Relaxed structures: Im-3m Mo(111) on Pnma Sb2S3(100)

5 cells of Mo(111) on 2 of Sb2S3(100), with [1-21] along [010]; the film is strained by +0.8% and −0.5% in the plane and +0.0% along its normal. The learned potential PET-MAD placed the film on the substrate, for up to three pairs of terminations. DFT then relaxed up to 6 Å on each side of the interface, with the rest of the substrate held and the rest of the film rigid, and the same atoms of each slab alone.

The interface (Mo65S48Sb32), relaxed in r2SCAN+rVV10:
145
Lattice="-7.6777 0 0 -3.8389 -11.2201 0 0 0 48" pbc="T T F"
S -10.566 -9.139 7.247
S -6.727 -9.139 7.247
Sb -8.645 -10.792 7.937
Sb -4.806 -10.792 7.937
S -8.645 -6.275 7.988
S -4.806 -6.275 7.988
S -6.722 -1.448 9.064
S -2.883 -1.448 9.064
Sb -6.726 -7.391 9.175
Sb -2.887 -7.391 9.175
Sb -8.642 -3.622 9.925
Sb -4.803 -3.622 9.925
S -8.642 -9.914 10.207
S -4.803 -9.914 10.207
S -6.724 -4.971 10.959
S -2.885 -4.971 10.959
Sb -6.729 -0.419 11.3
Sb -2.89 -0.419 11.3
S -4.805 -2.197 11.975
S -0.966 -2.197 11.975
S -6.718 -7.751 12.977
S -2.879 -7.751 12.977
Sb -8.637 -5.997 13.63
Sb -4.799 -5.997 13.63
S -8.637 -10.539 13.902
S -4.799 -10.539 13.902
S -6.718 -4.241 14.75
S -2.879 -4.241 14.75
Sb -10.557 -9.272 14.995
Sb -6.718 -9.272 14.995
Sb -4.799 -1.948 15.651
Sb -0.96 -1.948 15.651
S -8.637 -6.979 15.895
S -4.799 -6.979 15.895
S -6.718 -0.681 16.744
S -2.879 -0.681 16.744
Sb -6.718 -5.224 17.016
Sb -2.879 -5.224 17.016
S -8.637 -3.47 17.668
S -4.799 -3.47 17.668
S -10.557 -9.08 18.699
S -6.718 -9.08 18.699
Sb -8.637 -10.834 19.351
Sb -4.799 -10.834 19.351
S -8.637 -6.291 19.623
S -4.799 -6.291 19.623
S -6.718 -1.369 20.472
S -2.879 -1.369 20.472
Sb -6.718 -7.558 20.717
Sb -2.879 -7.558 20.717
Sb -8.637 -3.662 21.372
Sb -4.799 -3.662 21.372
S -8.637 -9.851 21.617
S -4.799 -9.851 21.617
S -6.718 -4.929 22.466
S -2.879 -4.929 22.466
Sb -6.718 -0.387 22.738
Sb -2.879 -0.387 22.738
S -4.799 -2.14 23.39
S -0.96 -2.14 23.39
S -2.794 -7.885 24.269
S -6.785 -7.769 24.46
Sb -4.996 -6.027 25.013
Sb -8.587 -5.718 25.349
S -8.438 -10.659 25.381
S -4.854 -10.645 25.485
Sb -10.611 -9.077 26.321
S -6.644 -4.493 26.279
S -2.812 -4.335 26.395
Sb -6.561 -9.153 26.517
Sb -4.495 -1.586 26.556
Sb -1.636 -2.04 26.805
S -4.623 -7.278 27.156
S -8.78 -7.067 27.501
S -4.669 -10.796 28.899
S -3.887 -0.691 28.947
Sb -3.094 -4.276 29.106
Sb -6.691 -6.495 29.181
S -7.201 -2.62 29.492
S -10.006 -8.778 29.631
Mo -1.788 -1.736 29.839
Mo -9.472 -6.484 30.078
Mo -9.397 -10.947 30.315
Mo -5.557 -8.78 30.266
Mo -5.596 -4.233 30.292
Mo -8.253 -4.296 30.941
Mo -4.242 -2.024 31.006
Mo -7.989 -8.728 31.056
Mo -4.327 -6.456 31.054
Mo -4.329 -10.95 31.189
Mo -6.9 -1.945 31.847
Mo -6.847 -10.981 31.975
Mo -3.039 -8.675 31.958
Mo -6.888 -6.434 32.018
Mo -3.011 -4.204 31.987
Mo -9.394 -10.981 32.819
Mo -5.54 -8.732 32.837
Mo -9.409 -6.485 32.842
Mo -5.59 -4.214 32.826
Mo -1.726 -2.005 32.793
Mo -8.131 -8.717 33.724
Mo -4.286 -6.467 33.719
Mo -8.13 -4.204 33.691
Mo -4.295 -1.999 33.736
Mo -4.271 -10.976 33.805
Mo -6.841 -10.974 34.634
Mo -6.833 -6.472 34.642
Mo -2.999 -4.233 34.633
Mo -6.838 -1.997 34.631
Mo -2.996 -8.723 34.655
Mo -9.388 -10.961 35.535
Mo -5.549 -8.717 35.535
Mo -9.388 -6.473 35.535
Mo -5.549 -4.229 35.535
Mo -1.71 -1.985 35.535
Mo -4.269 -10.962 36.488
Mo -8.108 -8.718 36.488
Mo -4.269 -6.474 36.488
Mo -8.108 -4.23 36.488
Mo -4.269 -1.986 36.488
Mo -6.826 -10.962 37.379
Mo -2.987 -8.718 37.379
Mo -6.826 -6.474 37.379
Mo -2.987 -4.23 37.379
Mo -6.826 -1.986 37.379
Mo -9.386 -10.963 38.275
Mo -5.547 -8.719 38.275
Mo -9.386 -6.475 38.275
Mo -5.547 -4.231 38.275
Mo -1.709 -1.987 38.275
Mo -4.268 -10.963 39.268
Mo -8.107 -8.719 39.268
Mo -4.268 -6.475 39.268
Mo -8.107 -4.231 39.268
Mo -4.268 -1.987 39.268
Mo -6.822 -10.966 39.988
Mo -2.983 -8.722 39.988
Mo -6.822 -6.478 39.988
Mo -2.984 -4.234 39.988
Mo -6.822 -1.99 39.988
Mo -9.376 -10.967 40.709
Mo -5.537 -8.723 40.709
Mo -9.376 -6.479 40.709
Mo -5.537 -4.235 40.709
Mo -1.698 -1.991 40.709

The strained slab of Im-3m Mo(111) alone (Mo65), relaxed in r2SCAN+rVV10:
65
Lattice="-7.6777 0 0 -3.8389 -11.2201 0 0 0 24" pbc="T T F"
Mo -9.307 -11.045 6.82
Mo -5.468 -8.801 6.82
Mo -9.307 -6.557 6.82
Mo -5.468 -4.313 6.82
Mo -1.629 -2.069 6.82
Mo -4.177 -11.042 7.546
Mo -8.015 -8.798 7.546
Mo -4.177 -6.554 7.546
Mo -8.016 -4.31 7.546
Mo -4.177 -2.066 7.546
Mo -6.722 -11.037 8.274
Mo -10.56 -8.793 8.274
Mo -6.722 -6.549 8.274
Mo -2.883 -4.305 8.274
Mo -6.722 -2.061 8.274
Mo -9.299 -11.036 9.267
Mo -5.46 -8.792 9.267
Mo -9.299 -6.548 9.267
Mo -5.46 -4.304 9.267
Mo -1.621 -2.06 9.267
Mo -4.177 -11.038 10.157
Mo -8.015 -8.794 10.157
Mo -4.177 -6.55 10.157
Mo -8.015 -4.306 10.157
Mo -4.177 -2.062 10.157
Mo -6.733 -11.034 11.082
Mo -10.572 -8.79 11.082
Mo -6.733 -6.546 11.082
Mo -2.894 -4.302 11.082
Mo -6.733 -2.058 11.082
Mo -9.283 -11.028 11.989
Mo -5.444 -8.784 11.989
Mo -9.283 -6.54 11.989
Mo -5.444 -4.296 11.989
Mo -1.605 -2.051 11.989
Mo -4.164 -11.029 12.942
Mo -8.003 -8.785 12.942
Mo -4.164 -6.541 12.942
Mo -8.003 -4.297 12.942
Mo -4.164 -2.053 12.942
Mo -6.721 -11.029 13.833
Mo -10.56 -8.785 13.833
Mo -6.721 -6.541 13.833
Mo -2.882 -4.297 13.833
Mo -6.721 -2.053 13.833
Mo -9.281 -11.03 14.729
Mo -5.442 -8.786 14.729
Mo -9.281 -6.542 14.729
Mo -5.442 -4.298 14.729
Mo -1.603 -2.054 14.729
Mo -4.163 -11.03 15.722
Mo -8.002 -8.786 15.722
Mo -4.163 -6.542 15.722
Mo -8.002 -4.298 15.722
Mo -4.163 -2.054 15.722
Mo -6.717 -11.033 16.442
Mo -10.556 -8.789 16.442
Mo -6.717 -6.545 16.442
Mo -2.878 -4.301 16.442
Mo -6.717 -2.057 16.442
Mo -9.271 -11.034 17.163
Mo -5.432 -8.79 17.163
Mo -9.271 -6.545 17.163
Mo -5.432 -4.301 17.163
Mo -1.593 -2.057 17.163
